Relaxed surfaces of TeIn2O6 (P42/mnm)

Miller indices refer to the conventional cell with roughly a = 4.8 Å, c = 9.6 Å. A slab's termination, or an adsorbate's site, needn't be the most stable one. Unless it was free, the lattice is the bulk crystal's, which may come from another functional.

A (100) slab (12 In, 36 O and 6 Te atoms), relaxed in r2SCAN:
54
Lattice="4.805 0 0 0 9.6324 0 0 0 28.4214" pbc="T T F"
O 0.479 4.816 6.978
O 0.825 1.385 7.216
O 0.825 8.248 7.216
In 0.063 3.212 8.099
In 0.063 6.42 8.099
Te 0.176 0 8.284
O 3.832 1.425 8.977
O 3.832 8.207 8.977
O 3.657 4.816 9.145
O 1.396 0 9.698
O 1.464 3.322 9.734
O 1.464 6.31 9.734
In 2.484 1.62 10.64
Te 2.395 4.816 10.568
In 2.484 8.013 10.64
O 3.342 3.374 11.48
O 3.342 6.259 11.48
O 3.527 0 11.608
O 1.08 4.816 11.988
O 0.96 1.462 12.138
O 0.96 8.17 12.138
Te 0.052 0 13.02
In 0.037 3.224 12.999
In 0.037 6.408 12.999
O 3.931 1.46 13.887
O 3.931 8.173 13.887
O 3.799 4.816 14.019
O 1.397 0 14.402
O 1.528 3.357 14.535
O 1.528 6.276 14.535
In 2.44 1.592 15.422
Te 2.454 4.816 15.402
In 2.44 8.04 15.422
O 3.363 3.354 16.284
O 3.363 6.278 16.284
O 3.482 0 16.433
O 1.125 4.816 16.814
O 0.939 1.443 16.941
O 0.939 8.19 16.941
In 0.082 3.197 17.781
In 0.082 6.436 17.781
Te 4.798 0 17.854
O 3.866 1.494 18.687
O 3.798 4.816 18.723
O 3.866 8.138 18.687
O 1.255 0 19.276
O 1.429 3.391 19.444
O 1.429 6.241 19.444
Te 2.579 4.816 20.137
In 2.466 1.604 20.322
In 2.466 8.028 20.322
O 3.227 3.432 21.205
O 3.227 6.201 21.205
O 2.882 0 21.444

A (110) slab (12 In, 36 O and 6 Te atoms), relaxed in r2SCAN:
54
Lattice="6.7953 0 0 0 9.6324 0 0 0 25.0048" pbc="T T F"
O 0 0 7.229
O 3.398 3.322 7.825
O 3.398 6.31 7.825
O 1.379 4.816 8.918
O 5.416 4.816 8.918
Te 0 0 9.015
Te 3.398 4.816 8.95
O 1.306 1.511 9.146
O 5.489 1.511 9.146
In 0 3.207 9.148
In 0 6.426 9.148
O 1.306 8.122 9.146
O 5.489 8.122 9.146
In 3.398 1.735 9.247
In 3.398 7.898 9.247
O 3.398 3.473 10.401
O 3.398 6.159 10.401
O 3.398 0 10.536
O 0 0 11.001
O 0 3.351 11.247
O 0 6.282 11.247
Te 3.398 0 12.502
O 2.141 1.463 12.502
O 4.655 1.463 12.502
In 0 1.569 12.502
In 3.398 3.258 12.502
Te 0 4.816 12.502
O 1.911 4.816 12.502
O 4.884 4.816 12.502
In 3.398 6.374 12.502
In 0 8.063 12.502
O 2.141 8.17 12.502
O 4.655 8.17 12.502
O 0 3.351 13.758
O 0 6.282 13.758
O 0 0 14.004
O 3.398 0 14.469
O 3.398 3.473 14.604
O 3.398 6.159 14.604
In 3.398 1.735 15.757
In 3.398 7.898 15.757
O 1.306 1.511 15.859
O 5.489 1.511 15.859
In 0 3.207 15.857
In 0 6.426 15.857
O 1.306 8.122 15.859
O 5.489 8.122 15.859
Te 0 0 15.99
O 1.379 4.816 16.087
Te 3.398 4.816 16.055
O 5.416 4.816 16.087
O 3.398 3.322 17.18
O 3.398 6.31 17.18
O 0 0 17.776

A (101) slab (12 In, 36 O and 6 Te atoms), relaxed in r2SCAN:
54
Lattice="4.805 0 0 0 10.7643 0 0 0 25.8466" pbc="T T F"
O 1.621 0.01 7.199
O 3.555 1.88 7.163
O 0.782 5.392 7.199
O 3.653 7.262 7.163
In 4.609 3.557 7.513
In 2.599 8.939 7.513
Te 2.44 1.107 8.534
O 1.418 2.765 8.516
Te 4.767 6.489 8.534
O 0.985 8.147 8.516
O 3.647 4.916 8.779
O 3.56 10.298 8.779
O 1.203 0.468 9.909
O 3.42 2.104 9.922
O 1.2 5.85 9.909
O 3.788 7.487 9.922
In 2.323 3.987 10.095
In 0.079 9.369 10.095
In 4.79 1.442 11.449
In 2.417 6.824 11.449
O 0.908 3.392 11.501
O 1.495 8.774 11.501
O 3.463 4.96 11.676
O 3.744 10.342 11.676
O 1.467 0.64 12.804
O 0.935 6.022 12.804
Te 0 4.33 12.923
Te 2.403 9.712 12.923
O 3.87 2.638 13.042
O 3.338 8.02 13.042
O 1.342 3.7 14.171
O 1.061 9.082 14.171
O 3.897 5.268 14.345
O 3.31 10.65 14.345
In 2.388 1.835 14.398
In 0.015 7.217 14.398
In 2.482 4.673 15.752
In 4.726 10.055 15.752
O 1.017 1.173 15.924
O 3.605 2.81 15.938
O 1.385 6.555 15.924
O 3.602 8.192 15.938
O 1.158 3.744 17.068
O 1.245 9.126 17.068
O 3.82 0.513 17.331
Te 0.038 2.17 17.313
O 3.387 5.895 17.331
Te 2.365 7.552 17.313
In 0.196 5.102 18.334
In 2.206 10.484 18.334
O 4.023 3.267 18.648
O 3.184 8.649 18.648
O 1.152 1.398 18.684
O 1.25 6.78 18.684

A (201) slab (20 In, 60 O and 10 Te atoms), relaxed in r2SCAN:
90
Lattice="4.805 0 0 0 19.8549 0 0 0 27.275" pbc="T T F"
O 0.69 6.935 7.245
O 0.805 9.725 7.777
O 3.581 3.432 7.937
In 4.641 5.132 7.995
O 1.645 1.604 8.364
O 0.424 13.122 8.36
Te 0.132 8.197 8.56
O 3.681 6.761 8.943
O 1.49 4.613 9.106
O 3.7 18.012 9.073
In 2.601 19.685 9.063
In 0.029 11.343 9.154
Te 2.473 2.932 9.44
O 3.8 9.428 9.532
O 0.949 16.323 9.465
In 0.029 14.427 9.84
O 1.327 7.832 9.936
O 3.591 1.453 9.993
O 1.014 19.165 10.246
In 2.449 6.037 10.504
O 3.607 12.602 10.504
O 3.507 4.192 10.585
Te 0.003 17.492 10.57
O 1.425 11.012 10.753
O 1.25 2.618 10.923
O 3.77 15.907 11.061
In 2.469 9.191 11.225
O 1.388 13.871 11.413
In 0.095 0.795 11.478
O 3.542 7.387 11.744
O 3.82 18.768 11.733
O 0.956 5.804 11.917
Te 2.368 12.288 11.919
O 1.247 17.186 12.063
In 0.051 3.877 12.237
O 3.338 10.665 12.45
In 2.352 15.401 12.601
O 0.978 8.642 12.66
O 3.779 2.124 12.804
O 1.518 0.558 12.986
Te 0.049 7.025 13.123
O 3.297 13.502 13.095
O 1.061 11.938 13.315
In 2.425 18.455 13.337
O 3.905 5.387 13.536
O 1.502 3.4 13.739
In 0.022 10.186 13.938
O 3.464 16.703 13.96
Te 2.451 1.761 14.152
O 0.895 15.139 14.18
O 3.921 8.228 14.289
O 1.376 6.663 14.471
O 3.381 0.144 14.614
In 4.755 13.24 14.674
O 0.935 17.976 14.825
In 2.454 4.909 15.038
O 3.65 11.455 15.212
O 3.359 2.982 15.358
Te 4.771 16.353 15.356
O 1.14 1.399 15.531
O 1.417 9.873 15.542
In 2.498 7.992 15.797
O 3.791 14.77 15.862
In 0.066 19.451 16.05
O 1.368 12.734 16.214
O 3.652 6.168 16.352
O 3.828 17.63 16.522
O 1.104 4.594 16.69
Te 2.406 11.149 16.705
In 0.047 2.749 16.771
O 1.205 16.039 16.771
O 3.417 9.477 17.029
O 3.73 0.955 17.339
O 1.189 7.334 17.282
In 2.432 14.214 17.435
O 1.397 19.213 17.742
Te 0.071 5.855 17.835
O 3.351 12.318 17.81
In 2.432 17.299 18.121
O 3.892 4.173 18.169
In 0.199 8.956 18.212
O 1.298 10.629 18.202
O 1.278 2.025 18.332
Te 2.535 0.59 18.715
O 4.047 7.182 18.911
O 2.827 15.519 18.915
In 2.238 3.655 19.28
O 1.179 5.354 19.338
O 3.208 18.916 19.498
O 3.093 1.851 20.03
